Relaxed structures: I-42d MgGeAs2(110) on F-43m AlAs(110)

1 cell of MgGeAs2(110) on 2 of AlAs(110), with [1-1-1] along [1-1-2]; the film is strained by +2.4% and −4.7% in the plane and +0.3% along its normal. The learned potential PET-MAD placed the film on the substrate, for up to three pairs of terminations. DFT then relaxed up to 6 Å on each side of the interface, with the rest of the substrate held and the rest of the film rigid, and the same atoms of each slab alone.

The strained slab of I-42d MgGeAs2(110) alone (22 As, 11 Ge and 11 Mg atoms), relaxed in r2SCAN+rVV10:
44
Lattice="4.0073 5.6672 0 -4.0073 5.6672 0 0 0 35.84" pbc="T T F"
As 0.027 6.921 6.923
As -0.19 1.125 7.344
Mg -2.036 8.218 7.728
Ge 1.81 8.025 7.831
As -2.021 4.219 9.336
Mg 0.022 5.813 9.345
Ge 0.013 11.3 9.468
As 2.044 4.247 9.647
As 0.055 1.363 11.475
Ge 1.969 2.827 11.616
Mg -2.007 2.888 11.6
As -0.101 7.049 11.673
As 1.91 4.232 13.59
Mg -0.019 0.059 13.702
Ge -0.017 5.677 13.703
As -1.947 4.234 13.813
As 0.062 7.066 15.698
Mg 1.99 2.891 15.811
Ge 1.991 8.511 15.809
As -0.09 1.398 15.923
As -2.097 4.232 17.807
Mg -0.019 5.726 17.919
Ge 3.991 5.677 17.92
As 2.061 4.234 18.03
As 0.062 1.399 19.916
Ge 1.991 2.844 20.026
Mg -2.018 2.891 20.028
As -0.09 7.065 20.14
As 1.91 4.232 22.024
Mg -0.019 0.059 22.136
Ge -0.017 5.677 22.137
As -1.947 4.234 22.248
Ge -1.991 2.832 24.228
Mg 1.984 2.883 24.232
As 0.075 7.05 24.17
As -0.079 1.363 24.364
As -2.066 4.26 26.191
Ge 3.958 5.622 26.376
As 1.996 4.205 26.487
Mg -0.023 5.797 26.499
Ge -1.845 8.009 27.998
Mg 2.006 8.22 28.101
As 0.154 1.13 28.502
As -0.043 6.934 28.904
